Relaxed structures: P63/mmc Ti2InN(0001) on P63/mmc CaIn2P2(0001)

7 cells of Ti2InN(0001) on 4 of CaIn2P2(0001), with [1-540] along [11-20]; the film is strained by −0.5% and −0.5% in the plane and +0.4% along its normal. The learned potential PET-MAD placed the film on the substrate, for up to three pairs of terminations. DFT then relaxed up to 6 Å on each side of the interface, with the rest of the substrate held and the rest of the film rigid, and the same atoms of each slab alone.

The interface (12 Ca, 38 In, 14 N, 24 P and 28 Ti atoms), relaxed in r2SCAN+rVV10:
116
Lattice="8.0712 0 0 -4.0356 6.9899 0 0 0 51.2" pbc="T T F"
In 2.017 1.164 6.841
In 6.053 1.164 6.841
In 0 4.659 6.841
In 4.035 4.659 6.841
P 0.001 2.332 8.098
P 4.036 2.332 8.098
P -2.017 5.827 8.098
P 2.019 5.827 8.098
Ca 0.002 0.003 9.826
Ca 4.037 0.003 9.826
Ca -2.016 3.498 9.826
Ca 2.019 3.498 9.826
P 2.018 1.165 11.643
P 6.053 1.165 11.643
P 0 4.66 11.643
P 4.036 4.66 11.643
In 0 2.33 12.82
In 4.036 2.33 12.82
In -2.018 5.825 12.82
In 2.018 5.825 12.82
In 0 2.33 15.6
In 4.036 2.33 15.6
In -2.018 5.825 15.6
In 2.018 5.825 15.6
P 2.018 1.165 16.776
P 6.053 1.165 16.776
P 0 4.66 16.776
P 4.036 4.66 16.776
Ca 0 0 18.565
Ca 4.036 0 18.565
Ca -2.018 3.495 18.565
Ca 2.018 3.495 18.565
P 0 2.33 20.354
P 4.036 2.33 20.354
P -2.018 5.825 20.354
P 2.018 5.825 20.354
In 2.018 1.165 21.531
In 6.053 1.165 21.531
In 0 4.66 21.531
In 4.036 4.66 21.531
In 2.018 1.165 24.311
In 6.053 1.165 24.311
In 0 4.66 24.311
In 4.036 4.66 24.311
P 0 2.33 25.488
P 4.036 2.33 25.488
P -2.018 5.825 25.488
P 2.018 5.825 25.488
Ca 3.991 0.026 27.272
Ca -1.991 3.514 27.268
Ca 2.009 3.497 27.293
Ca 4.021 6.95 27.27
P 6.035 1.17 28.976
P 1.887 1.175 29.063
P 4.07 4.57 29.064
P 0.033 4.75 29.056
In 3.987 2.154 30.268
In -0.161 2.445 30.266
In -2.025 5.827 30.299
In 2.169 5.89 30.267
Ti 6.072 1.185 32.64
Ti 3.167 0.175 32.791
Ti 0.94 2.166 32.838
Ti 3.747 3.223 32.845
Ti -1.417 4.195 32.78
Ti 4.354 6.168 32.786
Ti 1.434 5.138 32.859
N -0.268 0.836 33.849
N 5.516 2.834 33.848
N 2.656 1.839 33.909
N 0.298 3.801 33.903
N 3.189 4.869 33.907
N -1.993 5.828 33.917
N 0.89 6.845 33.852
Ti 1.476 0.501 34.998
Ti 4.383 1.488 34.969
Ti -0.856 2.478 34.968
Ti 2.052 3.493 35.016
Ti 4.933 4.492 34.996
Ti -0.255 5.492 34.997
Ti 2.621 6.526 34.97
In 3.195 0.175 37.381
In 6.078 1.174 37.381
In 0.889 2.172 37.381
In 3.771 3.171 37.381
In -1.417 4.17 37.381
In 1.466 5.168 37.381
In 4.348 6.167 37.381
Ti 1.463 0.502 39.741
Ti 4.346 1.501 39.741
Ti -0.843 2.499 39.741
Ti 2.039 3.498 39.741
Ti 4.922 4.496 39.741
Ti -0.267 5.495 39.741
Ti 2.616 6.493 39.741
N -0.267 0.834 40.852
N 2.616 1.833 40.852
N 5.498 2.831 40.852
N 0.31 3.83 40.852
N 3.192 4.829 40.852
N -1.996 5.827 40.852
N 0.886 6.826 40.852
Ti 3.193 0.166 41.966
Ti 6.076 1.165 41.966
Ti 0.887 2.163 41.966
Ti 3.77 3.162 41.966
Ti -1.419 4.16 41.966
Ti 1.464 5.159 41.966
Ti 4.346 6.157 41.966
In 1.469 0.485 44.421
In 4.351 1.483 44.421
In -0.837 2.482 44.421
In 2.045 3.48 44.421
In 4.928 4.479 44.421
In -0.261 5.478 44.421
In 2.622 6.476 44.421

The strained slab of P63/mmc Ti2InN(0001) alone (14 In, 14 N and 28 Ti atoms), relaxed in r2SCAN+rVV10:
56
Lattice="8.0712 0 0 -4.0356 6.9899 0 0 0 25.6" pbc="T T F"
Ti 3.182 0.183 6.954
Ti 6.064 1.182 6.954
Ti 0.875 2.18 6.954
Ti 3.758 3.179 6.954
Ti -1.431 4.177 6.954
Ti 1.452 5.176 6.954
Ti 4.334 6.174 6.954
N -0.27 0.841 8.058
N 2.613 1.84 8.059
N 5.495 2.838 8.059
N 0.307 3.837 8.058
N 3.189 4.835 8.058
N -1.999 5.834 8.058
N 0.883 6.833 8.059
Ti 1.466 0.506 9.171
Ti 4.348 1.505 9.171
Ti -0.841 2.503 9.171
Ti 2.042 3.502 9.171
Ti 4.925 4.5 9.171
Ti -0.264 5.499 9.171
Ti 2.619 6.498 9.171
In 3.187 0.181 11.562
In 6.069 1.179 11.562
In 0.881 2.178 11.562
In 3.763 3.177 11.562
In -1.425 4.175 11.562
In 1.457 5.174 11.562
In 4.34 6.172 11.562
Ti 1.455 0.508 13.922
Ti 4.337 1.506 13.922
Ti -0.852 2.505 13.922
Ti 2.031 3.503 13.922
Ti 4.914 4.502 13.922
Ti -0.275 5.5 13.922
Ti 2.608 6.499 13.922
N -0.275 0.84 15.033
N 2.607 1.838 15.033
N 5.49 2.837 15.033
N 0.301 3.836 15.033
N 3.184 4.834 15.033
N -2.005 5.833 15.033
N 0.878 6.831 15.033
Ti 3.185 0.172 16.147
Ti 6.067 1.17 16.147
Ti 0.879 2.169 16.147
Ti 3.761 3.167 16.147
Ti -1.428 4.166 16.147
Ti 1.455 5.165 16.147
Ti 4.338 6.163 16.147
In 1.46 0.49 18.602
In 4.343 1.489 18.602
In -0.846 2.487 18.602
In 2.037 3.486 18.602
In 4.92 4.485 18.602
In -0.269 5.483 18.602
In 2.614 6.482 18.602

The interface (12 Ca, 38 In, 14 N, 24 P and 28 Ti atoms), relaxed in r2SCAN+rVV10:
116
Lattice="8.0712 0 0 -4.0356 6.9899 0 0 0 51.2" pbc="T T F"
In 2.017 1.164 6.742
In 6.053 1.164 6.742
In 0 4.659 6.742
In 4.035 4.659 6.742
P 0.001 2.332 7.998
P 4.036 2.332 7.998
P -2.017 5.827 7.998
P 2.019 5.827 7.998
Ca 0.002 0.003 9.726
Ca 4.037 0.003 9.726
Ca -2.016 3.498 9.726
Ca 2.019 3.498 9.726
P 2.018 1.165 11.544
P 6.053 1.165 11.544
P 0 4.66 11.544
P 4.036 4.66 11.544
In 0 2.33 12.721
In 4.036 2.33 12.721
In -2.018 5.825 12.721
In 2.018 5.825 12.721
In 0 2.33 15.5
In 4.036 2.33 15.5
In -2.018 5.825 15.5
In 2.018 5.825 15.5
P 2.018 1.165 16.677
P 6.053 1.165 16.677
P 0 4.66 16.677
P 4.036 4.66 16.677
Ca 0 0 18.466
Ca 4.036 0 18.466
Ca -2.018 3.495 18.466
Ca 2.018 3.495 18.466
P 0 2.33 20.255
P 4.036 2.33 20.255
P -2.018 5.825 20.255
P 2.018 5.825 20.255
In 2.018 1.165 21.431
In 6.053 1.165 21.431
In 0 4.66 21.431
In 4.036 4.66 21.431
In 2.018 1.165 24.211
In 6.053 1.165 24.211
In 0 4.66 24.211
In 4.036 4.66 24.211
P 0 2.33 25.388
P 4.036 2.33 25.388
P -2.018 5.825 25.388
P 2.018 5.825 25.388
Ca 4.045 0.01 27.17
Ca 2.005 3.473 27.173
Ca 6.03 3.482 27.159
Ca -4.009 6.966 27.184
P -0.029 4.658 28.844
P 6.116 1.149 28.926
P 3.942 4.619 29.01
P 2.078 1.123 29.097
In 0.031 2.372 30.111
In -2.045 5.703 30.124
In 4.156 2.294 30.216
In 1.918 5.838 30.176
In 5.328 2.042 32.9
In 0.199 2.981 32.866
In -2.127 5.008 32.854
In 0.803 6.03 32.851
In 7.698 0.02 32.958
In 2.504 0.996 33.042
In 3.03 3.982 33.019
Ti 5.95 0.34 35.297
Ti 0.761 1.329 35.334
Ti -1.546 3.338 35.278
Ti 1.321 4.334 35.306
Ti 4.22 5.327 35.304
Ti -0.961 6.327 35.306
Ti 3.635 2.335 35.379
N 4.21 0.667 36.444
N 7.09 1.677 36.433
N 4.789 3.675 36.444
N -0.408 4.665 36.438
N 2.479 5.668 36.434
N -2.706 6.664 36.449
N 1.899 2.679 36.456
Ti 7.659 0.012 37.557
Ti 2.474 1.011 37.571
Ti 5.367 2.011 37.559
Ti 0.164 3.012 37.551
Ti 3.049 4.018 37.565
Ti -2.138 5.005 37.553
Ti 0.741 6.006 37.557
In 5.933 0.344 39.94
In 0.745 1.343 39.94
In 3.627 2.341 39.94
In -1.562 3.34 39.94
In 1.321 4.338 39.94
In 4.204 5.337 39.94
In -0.985 6.335 39.94
Ti 7.66 0.008 42.304
Ti 2.472 1.007 42.304
Ti 5.354 2.006 42.304
Ti 0.166 3.004 42.304
Ti 3.048 4.003 42.304
Ti -2.14 5.001 42.304
Ti 0.742 6 42.304
N 4.2 0.676 43.395
N 7.083 1.674 43.395
N 1.894 2.673 43.395
N 4.777 3.671 43.395
N -0.412 4.67 43.395
N 2.471 5.668 43.395
N -2.718 6.667 43.395
Ti 5.931 0.34 44.502
Ti 0.742 1.338 44.502
Ti 3.624 2.337 44.502
Ti -1.564 3.335 44.502
Ti 1.318 4.334 44.502
Ti 4.201 5.332 44.502
Ti -0.988 6.331 44.502

The strained slab of P63/mmc Ti2InN(0001) alone (14 In, 14 N and 28 Ti atoms), relaxed in r2SCAN+rVV10:
56
Lattice="8.0712 0 0 -4.0356 6.9899 0 0 0 25.6" pbc="T T F"
In 2.51 0.968 6.991
In 5.393 1.967 6.991
In 0.204 2.965 6.991
In 3.087 3.964 6.991
In -2.102 4.962 6.991
In 0.781 5.961 6.991
In 3.663 6.959 6.991
Ti 5.962 0.301 9.403
Ti 0.773 1.3 9.403
Ti 3.656 2.299 9.403
Ti -1.533 3.297 9.403
Ti 1.35 4.296 9.403
Ti 4.233 5.294 9.403
Ti -0.956 6.293 9.403
N 4.232 0.634 10.543
N 7.115 1.632 10.543
N 1.926 2.631 10.543
N 4.809 3.63 10.543
N -0.38 4.628 10.543
N 2.503 5.627 10.543
N -2.686 6.625 10.543
Ti 2.505 0.968 11.652
Ti 5.387 1.966 11.652
Ti 0.198 2.965 11.652
Ti 3.081 3.964 11.652
Ti -2.108 4.962 11.652
Ti 0.775 5.961 11.652
Ti 3.658 6.959 11.652
In 5.955 0.307 14.037
In 0.767 1.305 14.037
In 3.649 2.304 14.037
In -1.539 3.303 14.037
In 1.343 4.301 14.037
In 4.226 5.3 14.037
In -0.963 6.298 14.037
Ti 2.494 0.97 16.401
Ti 5.377 1.968 16.401
Ti 0.188 2.967 16.401
Ti 3.071 3.966 16.401
Ti -2.118 4.964 16.401
Ti 0.764 5.963 16.401
Ti 3.647 6.961 16.401
N 4.223 0.638 17.493
N 7.105 1.637 17.493
N 1.917 2.636 17.493
N 4.799 3.634 17.493
N -0.389 4.633 17.493
N 2.493 5.631 17.493
N -2.696 6.63 17.493
Ti 5.953 0.302 18.6
Ti 0.764 1.301 18.6
Ti 3.647 2.3 18.6
Ti -1.542 3.298 18.6
Ti 1.341 4.297 18.6
Ti 4.223 5.295 18.6
Ti -0.965 6.294 18.6
